Relaxed surfaces of MnMg6O8 (Fm-3m)

Miller indices refer to the conventional cell with roughly a = 8.4 Å. A slab's termination, or an adsorbate's site, needn't be the most stable one. Unless it was free, the lattice is the bulk crystal's, which may come from another functional.

A (100) slab (12 Mg, 2 Mn and 16 O atoms), relaxed in r2SCAN+U with the first 8 atoms held:
30
Lattice="5.9168 0 0 0 5.9168 0 0 0 20.7741" pbc="T T F"
Mg 2.959 0 5.856
O 1.636 1.635 5.881
O 4.281 1.635 5.881
Mg 0 2.958 5.856
O 1.636 4.281 5.881
O 4.281 4.281 5.881
Mn 2.958 2.958 5.972
O 2.958 2.958 7.794
Mg 1.463 1.463 7.945
Mg 4.454 1.463 7.946
Mg 1.463 4.454 7.945
Mg 4.454 4.454 7.945
O 2.958 0 7.962
O 0 2.958 7.962
O 0 0 8.153
Mg 2.958 0 10.043
O 1.351 1.351 10.038
O 4.566 1.351 10.038
Mg 0 2.958 10.043
O 1.351 4.566 10.038
O 4.566 4.566 10.038
Mn 0 0 10.071
O 0 0 12.032
O 2.958 0 12.121
Mg 1.537 1.537 12.092
Mg 4.38 1.537 12.092
O 0 2.958 12.12
Mg 1.536 4.38 12.092
Mg 4.38 4.38 12.092
O 2.958 2.958 12.398

A (100) slab with H added as an adsorbate (1 H, 12 Mg, 2 Mn and 16 O atoms, net moment 1 μB), relaxed in r2SCAN+U with the first 8 atoms held:
31
Lattice="5.9168 0 0 0 5.9168 0 0 0 20.7741" pbc="T T F"
Mg 2.959 0 5.856
O 1.636 1.635 5.881
O 4.281 1.635 5.881
Mg 0 2.958 5.856
O 1.636 4.281 5.881
O 4.281 4.281 5.881
Mn 2.958 2.958 5.972
O 2.958 2.958 7.794
Mg 1.449 1.449 7.935
Mg 4.467 1.449 7.936
Mg 1.449 4.467 7.936
Mg 4.468 4.468 7.935
O 0 0 8.013
O 2.958 0 8.001
O 0 2.958 8.001
Mn 0 0 10.06
Mg 2.959 0 10.062
O 1.371 1.371 10.141
O 4.541 1.375 10.142
Mg 0 2.959 10.062
O 1.375 4.541 10.142
O 4.546 4.546 10.141
O 2.959 0 12.241
Mg 1.43 1.431 12.159
Mg 4.487 1.43 12.161
O -0.001 2.958 12.241
Mg 1.43 4.487 12.162
Mg 4.486 4.486 12.158
O 0 0 12.492
O 2.957 2.958 12.735
H 2.958 2.958 13.701

A (100) slab with H added as an adsorbate (1 H, 12 Mg, 2 Mn and 16 O atoms, net moment 1 μB), relaxed in r2SCAN+U with the first 8 atoms held:
31
Lattice="5.9168 0 0 0 5.9168 0 0 0 20.7741" pbc="T T F"
O 2.958 2.958 5.856
O 2.958 0 6.131
O 0 2.958 6.133
O 0 0 6.232
Mg 1.534 1.535 6.16
Mg 4.382 1.535 6.16
Mg 1.534 4.382 6.16
Mg 4.382 4.382 6.16
Mn 0 0.001 8.201
Mg 0 2.959 8.247
Mg 2.959 5.915 8.247
O 1.362 1.362 8.323
O 4.552 1.365 8.326
O 1.365 4.552 8.326
O 4.556 4.556 8.326
O 2.958 0.001 10.392
Mg 1.497 1.497 10.356
Mg 4.42 1.496 10.359
O 0 2.958 10.393
Mg 1.496 4.42 10.359
Mg 4.421 4.422 10.361
O 2.958 2.959 10.555
O 5.915 0 10.694
H 0.012 0.009 11.669
Mn 2.957 2.958 12.385
O 1.632 1.633 12.482
O 4.283 1.632 12.482
Mg 5.914 2.96 12.489
O 1.63 4.285 12.48
O 4.279 4.28 12.485
Mg 2.959 5.916 12.489

A (100) slab with H added as an adsorbate (1 H, 12 Mg, 2 Mn and 16 O atoms, net moment 1 μB), relaxed in r2SCAN+U with the first 8 atoms held:
31
Lattice="5.9168 0 0 0 5.9168 0 0 0 20.7741" pbc="T T F"
Mg 2.959 0 5.856
O 1.636 1.635 5.881
O 4.281 1.635 5.881
Mg 0 2.958 5.856
O 1.636 4.281 5.881
O 4.281 4.281 5.881
Mn 2.958 2.958 5.972
O 2.958 2.958 7.794
Mg 1.451 1.451 7.934
Mg 4.465 1.451 7.935
Mg 1.452 4.465 7.935
Mg 4.466 4.466 7.933
O 0 0 8
O 2.959 0 8
O 0 2.958 8
Mn 0 0 10.022
Mg 2.959 0 10.072
O 1.356 1.355 10.137
O 4.559 1.358 10.135
Mg 0 2.958 10.072
O 1.359 4.558 10.134
O 4.562 4.562 10.137
Mg 1.567 1.565 12.143
Mg 4.357 1.561 12.148
Mg 1.566 4.353 12.145
Mg 4.354 4.352 12.144
O 0.002 2.958 12.204
O 2.958 5.916 12.204
O 2.961 2.958 12.523
O 5.913 0.002 12.759
H 0.001 0 13.725

A (100) slab with H added as an adsorbate (1 H, 12 Mg, 2 Mn and 16 O atoms, net moment 1 μB), relaxed in r2SCAN+U with the first 8 atoms held:
31
Lattice="5.9168 0 0 0 5.9168 0 0 0 20.7741" pbc="T T F"
O 2.958 2.958 5.856
O 2.958 0 6.131
O 0 2.958 6.133
O 0 0 6.232
Mg 1.534 1.535 6.16
Mg 4.382 1.535 6.16
Mg 1.534 4.382 6.16
Mg 4.382 4.382 6.16
Mg 2.957 0.002 8.207
O 1.346 1.349 8.218
O 4.568 1.349 8.21
Mg 5.915 2.961 8.208
O 1.352 4.565 8.215
O 4.568 4.571 8.218
Mn 0.002 5.916 8.197
O 5.916 0.001 10.118
O 2.953 0.001 10.325
Mg 1.495 1.504 10.311
Mg 4.426 1.491 10.257
O 0 2.965 10.326
Mg 1.507 4.411 10.274
Mg 4.413 4.422 10.311
O 2.986 2.931 10.402
Mg 0.031 3.091 12.384
O 1.579 4.341 12.443
Mg 2.83 5.889 12.385
O 4.433 1.48 12.463
O 1.605 1.636 12.467
Mn 2.915 3.003 12.476
O 4.282 4.31 12.466
H 5.056 0.867 12.884

A (100) slab with H added as an adsorbate (1 H, 12 Mg, 2 Mn and 16 O atoms, net moment 1 μB), relaxed in r2SCAN+U with the first 8 atoms held:
31
Lattice="5.9168 0 0 0 5.9168 0 0 0 20.7741" pbc="T T F"
Mg 2.959 0 5.856
O 1.636 1.635 5.881
O 4.281 1.635 5.881
Mg 0 2.958 5.856
O 1.636 4.281 5.881
O 4.281 4.281 5.881
Mn 2.958 2.958 5.972
O 2.958 2.958 7.794
Mg 1.446 1.439 7.933
Mg 4.47 1.44 7.934
Mg 1.447 4.476 7.935
Mg 4.471 4.478 7.932
O 0 0 8.029
O 2.959 0 8.014
O 0 2.958 7.969
Mg 5.916 2.959 9.959
Mn 0 0 10.135
Mg 2.959 0 10.067
O 1.35 1.394 10.164
O 4.563 1.399 10.162
O 1.354 4.517 10.161
O 4.567 4.522 10.164
O 2.958 -0.001 12.194
Mg 1.567 1.454 12.186
Mg 4.348 1.454 12.186
Mg 1.567 4.462 12.184
Mg 4.348 4.461 12.186
O 5.915 2.955 12.544
O 0 5.914 12.465
O 2.957 2.958 12.561
H 0.002 2.961 13.511

A (100) slab with H added as an adsorbate (1 H, 12 Mg, 2 Mn and 16 O atoms, net moment 1 μB), relaxed in r2SCAN+U with the first 8 atoms held:
31
Lattice="5.9168 0 0 0 5.9168 0 0 0 20.7741" pbc="T T F"
O 2.958 2.958 5.856
O 2.958 0 6.131
O 0 2.958 6.133
O 0 0 6.232
Mg 1.534 1.535 6.16
Mg 4.382 1.535 6.16
Mg 1.534 4.382 6.16
Mg 4.382 4.382 6.16
Mg 2.961 0.002 8.207
O 1.347 1.347 8.208
O 4.569 1.35 8.219
Mg 0.002 2.961 8.208
O 1.35 4.57 8.219
O 4.566 4.566 8.215
Mn 5.916 5.916 8.196
O 0.001 0.001 10.117
O 2.964 0 10.326
Mg 1.49 1.49 10.254
Mg 4.422 1.503 10.31
O 0 2.964 10.326
Mg 1.503 4.422 10.31
Mg 4.41 4.41 10.276
O 2.929 2.93 10.4
Mg 5.886 3.089 12.387
O 4.338 4.338 12.441
Mg 3.09 5.886 12.387
O 1.486 1.487 12.463
O 4.315 1.636 12.468
Mn 3.001 3.002 12.473
O 1.636 4.315 12.468
H 0.871 0.87 12.886

A (100) slab (12 Mg, 2 Mn and 16 O atoms), relaxed in r2SCAN+U with the first 8 atoms held:
30
Lattice="5.9168 0 0 0 5.9168 0 0 0 20.7741" pbc="T T F"
O 2.958 2.958 5.856
O 2.958 0 6.131
O 0 2.958 6.133
O 0 0 6.232
Mg 1.534 1.535 6.16
Mg 4.382 1.535 6.16
Mg 1.534 4.382 6.16
Mg 4.382 4.382 6.16
Mn 0 0 8.187
Mg 2.958 0 8.212
O 1.35 1.35 8.216
O 4.566 1.35 8.216
Mg 0 2.958 8.212
O 1.35 4.566 8.216
O 4.566 4.566 8.216
O 0 0 10.104
O 2.958 0 10.296
Mg 1.462 1.462 10.309
Mg 4.455 1.462 10.309
O 0 2.958 10.296
Mg 1.462 4.455 10.309
Mg 4.455 4.455 10.309
O 2.958 2.958 10.433
Mn 2.958 2.958 12.265
Mg 2.958 0 12.41
O 1.636 1.636 12.38
O 4.281 1.635 12.38
Mg 0 2.959 12.409
O 1.636 4.281 12.38
O 4.281 4.281 12.38
